Relaxed structures: Im-3m Na(100) on Pm-3m MgAu(100)

5 cells of Na(100) on 8 of MgAu(100), with [012] along [011]; the film is strained by −1.6% and −1.6% in the plane and +2.8% along its normal. The learned potential PET-MAD placed the film on the substrate, for up to three pairs of terminations. DFT then relaxed up to 6 Å on each side of the interface, with the rest of the substrate held and the rest of the film rigid, and the same atoms of each slab alone.

The interface (Au32Mg32Na30), relaxed in r2SCAN+rVV10:
94
Lattice="6.5066 6.5066 0 -6.5066 6.5066 0 0 0 38.4" pbc="T T F"
Mg -0.003 3.254 7.502
Mg 3.25 3.254 7.502
Mg -3.257 6.508 7.502
Mg -0.003 6.508 7.502
Mg 3.25 6.508 7.502
Mg 6.503 6.508 7.502
Mg -0.003 9.761 7.502
Mg 3.25 9.761 7.502
Au -1.628 1.627 8.977
Au 1.626 1.627 8.977
Au -4.881 4.881 8.977
Au -1.628 4.881 8.977
Au 1.626 4.881 8.977
Au 4.879 4.881 8.977
Au -1.628 8.134 8.977
Au 1.626 8.134 8.977
Mg -0.001 0.002 10.672
Mg -3.254 3.255 10.672
Mg -0.001 3.255 10.672
Mg 3.252 3.255 10.672
Mg -3.254 6.508 10.672
Mg -0.001 6.508 10.672
Mg 3.252 6.508 10.672
Mg -0.001 9.761 10.672
Au -1.627 1.627 12.274
Au 1.627 1.627 12.274
Au -4.88 4.88 12.274
Au -1.627 4.88 12.274
Au 1.627 4.88 12.274
Au 4.88 4.88 12.274
Au -1.627 8.133 12.274
Au 1.627 8.133 12.274
Mg -3.249 3.251 13.891
Mg -0.003 3.252 13.892
Mg -6.503 6.507 13.892
Mg -3.254 6.509 13.891
Mg 0.001 6.509 13.891
Mg 3.249 6.508 13.891
Mg -3.252 9.759 13.892
Mg -0.003 9.759 13.892
Au 1.628 1.631 15.504
Au -4.874 4.874 15.502
Au -1.627 4.89 15.503
Au 1.623 4.876 15.502
Au 4.877 4.887 15.502
Au -1.629 8.129 15.505
Au 1.624 8.14 15.504
Au 4.883 8.122 15.502
Mg -3.237 3.256 17.131
Mg -0.01 3.259 17.131
Mg -6.49 6.498 17.141
Mg -3.257 6.509 17.145
Mg 0.003 6.507 17.14
Mg 3.236 6.502 17.136
Mg -3.249 9.762 17.136
Mg -0.012 9.766 17.137
Au -1.623 1.622 18.652
Au 1.636 1.663 18.678
Au -4.846 4.856 18.68
Au -1.612 4.902 18.702
Au 1.603 4.859 18.695
Au 4.854 4.883 18.674
Au -1.632 8.115 18.69
Au 1.617 8.143 18.664
Na -6.487 6.519 20.509
Na -3.21 3.222 20.608
Na 3.213 6.526 20.575
Na -0.017 9.745 20.562
Na -0.028 3.249 20.68
Na 3.244 3.247 20.678
Na -3.247 6.529 20.671
Na 0.024 6.513 20.718
Na 1.567 11.077 23.245
Na 4.923 5.407 23.256
Na 0.904 1.314 23.76
Na -1.125 8.57 23.94
Na 1.731 4.541 23.995
Na -1.759 5.02 24.005
Na 2.934 8.032 24.149
Na -0.87 2.684 26.408
Na 4.335 5.286 26.408
Na 0.431 6.588 26.408
Na -3.473 7.889 26.408
Na 1.733 10.492 26.408
Na 1.734 3.984 28.531
Na -2.17 5.286 28.531
Na -6.074 6.587 28.531
Na 3.035 7.888 28.531
Na -0.869 9.19 28.531
Na -0.862 2.684 30.748
Na 4.343 5.287 30.748
Na 0.439 6.588 30.748
Na -3.464 7.889 30.748
Na 1.741 10.492 30.748

The strained slab of Im-3m Na(100) alone (Na30), relaxed in r2SCAN+rVV10:
30
Lattice="6.5066 6.5066 0 -6.5066 6.5066 0 0 0 24" pbc="T T F"
Na 1.756 3.999 6.591
Na -2.148 5.301 6.591
Na -6.052 6.602 6.591
Na 3.057 7.903 6.591
Na -0.847 9.205 6.591
Na -0.853 2.698 8.808
Na 4.352 5.301 8.808
Na 0.448 6.602 8.808
Na -3.456 7.904 8.808
Na 1.749 10.506 8.808
Na 1.747 3.999 10.934
Na -2.157 5.301 10.934
Na -6.061 6.602 10.934
Na 3.048 7.903 10.934
Na -0.855 9.205 10.934
Na -0.856 2.7 13.069
Na 4.35 5.302 13.069
Na 0.446 6.604 13.069
Na -3.458 7.905 13.069
Na 1.747 10.508 13.069
Na 1.748 4 15.192
Na -2.156 5.302 15.192
Na -6.06 6.603 15.192
Na 3.049 7.904 15.192
Na -0.855 9.206 15.192
Na -0.848 2.7 17.409
Na 4.358 5.303 17.409
Na 0.454 6.604 17.409
Na -3.45 7.905 17.409
Na 1.755 10.508 17.409

The interface (Au32Mg32Na30), relaxed in r2SCAN+rVV10:
94
Lattice="6.5066 6.5066 0 -6.5066 6.5066 0 0 0 38.4" pbc="T T F"
Au 1.624 1.624 6.986
Au -1.629 4.878 6.986
Au 1.624 4.878 6.986
Au 4.877 4.878 6.986
Au -1.629 8.131 6.986
Au 1.624 8.131 6.986
Au 4.877 8.131 6.986
Au 1.624 11.384 6.986
Mg -0.003 3.252 8.45
Mg 3.251 3.252 8.45
Mg -3.256 6.505 8.45
Mg -0.003 6.505 8.45
Mg 3.251 6.505 8.45
Mg 6.504 6.505 8.45
Mg -0.003 9.758 8.45
Mg 3.251 9.758 8.45
Au -1.627 1.628 10.157
Au 1.627 1.628 10.157
Au -4.88 4.881 10.157
Au -1.627 4.881 10.157
Au 1.627 4.881 10.157
Au 4.88 4.881 10.157
Au -1.627 8.135 10.157
Au 1.627 8.135 10.157
Mg 0 0 11.764
Mg -3.253 3.253 11.764
Mg 0 3.253 11.764
Mg 3.253 3.253 11.764
Mg -3.253 6.507 11.764
Mg 0 6.507 11.764
Mg 3.253 6.507 11.764
Mg 0 9.76 11.764
Au 1.608 1.622 13.375
Au -1.612 4.888 13.373
Au 1.618 4.894 13.351
Au 4.867 4.87 13.352
Au 1.641 8.141 13.352
Au 4.889 8.121 13.353
Au -1.632 8.15 13.373
Au 1.634 11.371 13.374
Mg -3.253 6.513 14.937
Mg -3.207 3.206 15.002
Mg -0.002 3.261 14.991
Mg 3.206 3.301 15.004
Mg 3.256 6.504 15.027
Mg 6.459 6.461 15.001
Mg 0.047 6.554 15.005
Mg 0.002 9.758 14.991
Au 1.562 1.611 16.544
Au -1.571 4.912 16.548
Au 1.653 11.33 16.54
Au -1.649 8.197 16.551
Au 4.805 4.864 16.714
Au 1.619 4.963 16.721
Au 1.709 8.135 16.714
Au 4.89 8.06 16.71
Mg -3.264 6.519 17.951
Mg -0.004 3.261 18.127
Mg 0.014 9.758 18.124
Mg 3.148 3.171 18.182
Mg -3.152 3.342 18.176
Mg -0.088 6.611 18.188
Mg 0.084 12.91 18.171
Mg 3.265 6.507 18.365
Na -0.965 1.487 20.808
Na 1.033 5.009 20.814
Na 1.8 8.761 20.819
Na -1.716 10.75 20.805
Na -3.09 6.323 20.973
Na 2.073 2.489 22.838
Na -0.636 7.745 22.931
Na 0.754 11.734 22.917
Na -1.908 3.877 23.001
Na 3.311 6.49 23.095
Na -0.551 1.284 25.125
Na 0.714 5.14 25.11
Na 1.98 9.1 25.124
Na -1.878 10.364 25.107
Na -3.19 6.48 25.16
Na 2.018 2.571 27.233
Na -1.886 3.872 27.233
Na 3.319 6.475 27.233
Na -0.585 7.776 27.233
Na 0.717 11.68 27.233
Na -0.584 1.269 29.356
Na 0.718 5.173 29.356
Na -3.186 6.474 29.356
Na 2.019 9.077 29.356
Na -1.885 10.378 29.356
Na 2.026 2.571 31.573
Na -1.878 3.873 31.573
Na 3.327 6.475 31.573
Na -0.577 7.777 31.573
Na 0.725 11.681 31.573
